Relaxed structures: P63/mmc Ti(0001) on Pna21 ZnSiN2(120)

8 cells of Ti(0001) on 1 of ZnSiN2(120), with [1-100] along [001]; the film is strained by +3.9% and −1.1% in the plane and −1.1% along its normal. The learned potential PET-MAD placed the film on the substrate, for up to three pairs of terminations. DFT then relaxed up to 6 Å on each side of the interface, with the rest of the substrate held and the rest of the film rigid, and the same atoms of each slab alone.

The interface (N56Si28Ti40Zn28), relaxed in r2SCAN+rVV10:
152
Lattice="5.0186 0 0 0 12.1801 0 0 0 43.2" pbc="T T F"
N 3.226 1.043 7.41
N 2.989 9.903 7.535
N 3.272 4.251 7.76
Zn 4.835 10.135 7.799
N 2.982 7.072 7.889
Zn 4.889 7.108 7.907
Si 4.744 1.057 7.952
Si 4.874 4.069 7.996
Zn 2.453 11.614 8.193
N 0.506 2.55 8.305
Zn 2.483 2.528 8.395
N 0.78 5.401 8.402
Si 2.527 5.587 8.535
Si 2.53 8.623 8.518
N 0.499 11.882 8.618
N 0.771 8.619 8.751
N 3.276 8.717 10.14
N 2.964 5.449 10.252
Si 5.004 8.747 10.314
Si 5.011 11.761 10.325
Zn 4.989 5.671 10.407
N 3.297 11.938 10.387
N 2.98 2.573 10.52
Zn 4.992 2.558 10.456
N 0.497 10.257 11.022
N 0.783 0.885 11.157
Si 2.529 1.035 11.23
Si 2.513 4.092 11.24
Zn 2.518 7.208 11.211
Zn 2.534 10.252 11.19
N 0.488 7.387 11.298
N 0.766 4.111 11.423
N 3.28 4.243 12.791
N 2.985 0.962 12.927
Zn 0 1.159 13.009
Si 5.015 4.251 12.978
Si 5.015 7.296 12.977
Zn 0 10.291 13.003
N 3.28 7.456 13.072
N 2.985 10.27 13.216
N 0.476 5.775 13.69
N 0.771 8.589 13.833
Zn 2.51 2.705 13.896
Zn 2.51 5.754 13.902
Si 2.506 8.749 13.929
Si 2.506 11.793 13.928
N 0.476 2.902 13.978
N 0.771 11.801 14.114
N 3.28 11.934 15.472
N 2.985 8.653 15.608
Si 5.015 2.806 15.657
Zn 0 5.801 15.684
Zn 0 8.85 15.69
Si 5.015 11.942 15.658
N 3.28 2.966 15.753
N 2.985 5.78 15.896
N 0.476 1.286 16.371
N 0.771 4.099 16.514
Zn 2.51 1.264 16.583
Si 2.506 4.26 16.609
Si 2.506 7.304 16.608
Zn 2.51 10.396 16.577
N 0.476 10.593 16.659
N 0.771 7.312 16.794
N 3.28 7.445 18.153
N 2.985 4.164 18.289
Si 5.015 7.453 18.339
Si 5.015 10.497 18.338
Zn 0 1.312 18.364
Zn 0 4.361 18.371
N 3.28 10.657 18.433
N 2.985 1.291 18.577
N 0.476 8.976 19.051
N 0.771 11.79 19.195
Si 2.506 2.814 19.289
Zn 2.51 5.907 19.257
N 0.476 6.104 19.339
Zn 2.51 8.955 19.263
Si 2.506 11.95 19.29
N 0.771 2.822 19.475
N 3.275 2.955 20.84
Si 5.013 2.962 21.019
Si 5.018 6.013 21.027
Zn 0.003 8.997 21.044
N 2.994 11.858 20.964
Zn 5.015 12.057 21.031
N 3.277 6.162 21.117
N 2.989 8.979 21.244
N 0.478 4.481 21.741
Zn 2.5 1.4 21.934
Zn 2.505 4.471 21.94
N 0.768 7.306 21.886
N 0.473 1.61 22.014
Si 2.504 7.468 21.971
Si 2.511 10.502 21.959
N 0.776 10.534 22.102
N 3.304 10.631 23.492
N 3.008 7.378 23.64
Si 5.014 1.494 23.687
Zn 4.998 4.489 23.728
Si 0.021 10.647 23.653
N 3.283 1.656 23.781
Zn 5.013 7.584 23.785
N 3.001 4.495 23.978
N 0.508 12.165 24.389
N 0.77 2.787 24.542
N 0.539 9.334 24.623
Si 2.53 2.947 24.675
N 0.746 5.993 24.725
Si 2.486 6.055 24.654
Zn 2.65 9.117 24.752
Zn 2.657 12.094 24.761
Ti 0.482 12.125 26.433
Ti 0.584 2.88 26.549
Ti 0.516 9.104 26.502
Ti 0.601 6.11 26.603
Ti 3.158 4.507 26.827
Ti 3.131 1.515 26.974
Ti 3.116 7.514 26.991
Ti 3.078 10.613 27.085
Ti 1.226 1.424 28.995
Ti 1.292 4.489 28.969
Ti 1.213 7.598 29.034
Ti 1.143 10.618 29.033
Ti 3.796 0.017 29.14
Ti 3.785 3.054 29.096
Ti 3.76 5.968 29.1
Ti 3.778 9.023 29.15
Ti 3.035 1.47 31.327
Ti 0.525 2.993 31.327
Ti 3.035 4.515 31.327
Ti 0.525 6.038 31.327
Ti 3.035 7.56 31.327
Ti 0.525 9.083 31.327
Ti 3.035 10.605 31.327
Ti 0.525 12.128 31.327
Ti 1.266 1.466 33.658
Ti 3.775 2.989 33.658
Ti 1.266 4.511 33.658
Ti 3.775 6.034 33.658
Ti 1.266 7.556 33.658
Ti 3.775 9.079 33.658
Ti 1.266 10.601 33.658
Ti 3.775 12.124 33.658
Ti 3.005 1.467 35.808
Ti 0.496 2.989 35.808
Ti 3.005 4.512 35.808
Ti 0.496 6.034 35.808
Ti 3.005 7.557 35.808
Ti 0.496 9.079 35.808
Ti 3.005 10.602 35.808
Ti 0.496 12.124 35.808

The strained slab of P63/mmc Ti(0001) alone (Ti40), relaxed in r2SCAN+rVV10:
40
Lattice="5.0186 0 0 0 12.1801 0 0 0 22.4" pbc="T T F"
Ti 2.934 4.509 6.747
Ti 0.425 9.078 6.748
Ti 0.425 12.121 6.748
Ti 2.936 1.465 6.752
Ti 0.427 2.985 6.758
Ti 0.426 6.033 6.759
Ti 2.936 7.553 6.75
Ti 2.938 10.599 6.759
Ti 1.169 1.458 8.873
Ti 3.674 2.99 8.872
Ti 1.171 4.509 8.873
Ti 3.674 6.03 8.872
Ti 1.17 7.561 8.872
Ti 3.681 9.072 8.873
Ti 1.164 10.6 8.871
Ti 3.681 12.126 8.872
Ti 2.954 1.465 11.203
Ti 0.445 2.987 11.203
Ti 2.954 4.51 11.203
Ti 0.445 6.032 11.203
Ti 2.954 7.555 11.203
Ti 0.445 9.077 11.203
Ti 2.954 10.6 11.203
Ti 0.445 12.122 11.203
Ti 1.185 1.46 13.534
Ti 3.694 2.983 13.534
Ti 1.185 4.505 13.534
Ti 3.694 6.028 13.534
Ti 1.185 7.551 13.534
Ti 3.694 9.073 13.534
Ti 1.185 10.596 13.534
Ti 3.694 12.118 13.534
Ti 2.924 1.461 15.683
Ti 0.415 2.984 15.683
Ti 2.924 4.506 15.683
Ti 0.415 6.029 15.683
Ti 2.924 7.551 15.683
Ti 0.415 9.074 15.683
Ti 2.924 10.596 15.683
Ti 0.415 12.119 15.683
